Relaxed structures from a DFT study of gaseous Ir(hfac)(CO); name: carbonyl(hexafluoroacetylacetonato)iridium

They can include metastable forms and fragments. An ion may have rearranged or come apart. Learned potentials proposed many of the starting structures.

The neutral form of Ir(hfac)(CO) (6 C, 6 F, 1 H, 1 Ir and 3 O atoms, singlet), relaxed in ωB97X-D3(BJ):
17
pbc="F F F"
Ir -2.148 0.574 -0.927
F 2.221 1.676 -1.823
C 2.03 0.399 -1.469
F 3.058 0.023 -0.694
F 2.048 -0.354 -2.577
C 0.675 0.243 -0.749
O -0.283 0.627 -1.491
C 0.644 -0.273 0.548
C -0.539 -0.454 1.273
C -0.478 -1.035 2.699
F -0.969 -0.148 3.577
F -1.214 -2.152 2.771
F 0.776 -1.337 3.07
O -1.715 -0.188 0.894
H 1.587 -0.549 1.014
C -2.677 1.261 -2.553
O -3.015 1.686 -3.562

The cation of Ir(hfac)(CO) (6 C, 6 F, 1 H, 1 Ir and 3 O atoms, charge +1, doublet), relaxed in ωB97X-D3(BJ):
17
pbc="F F F"
Ir -2.114 1.112 0.103
F -1.243 -3.451 0.427
C -0.426 -2.688 1.155
F 0.812 -3.173 1.078
F -0.825 -2.696 2.426
C -0.489 -1.238 0.615
O -1.645 -0.72 0.705
C 0.654 -0.624 0.086
C 0.656 0.666 -0.422
C 1.96 1.281 -0.995
F 1.758 1.611 -2.27
F 2.266 2.374 -0.296
F 2.967 0.415 -0.919
O -0.312 1.514 -0.512
H 1.587 -1.184 0.07
C -2.658 2.884 -0.458
O -2.948 3.918 -0.793

The anion of Ir(hfac)(CO) (6 C, 6 F, 1 H, 1 Ir and 3 O atoms, charge -1, doublet), relaxed in ωB97X-D3(BJ):
17
pbc="F F F"
Ir -1.794 0.234 2.02
F 2.372 2.619 0.625
C 2.11 1.626 -0.228
F 3.198 0.819 -0.259
F 1.996 2.17 -1.464
C 0.827 0.834 0.159
O 0.234 1.22 1.167
C 0.507 -0.237 -0.721
C -0.615 -1.046 -0.557
C -0.864 -2.156 -1.605
F 0.122 -2.266 -2.524
F -0.986 -3.36 -1.016
F -2.006 -1.922 -2.283
O -1.508 -1.021 0.327
H 1.167 -0.424 -1.567
C -2.239 1.151 3.484
O -2.521 1.761 4.444
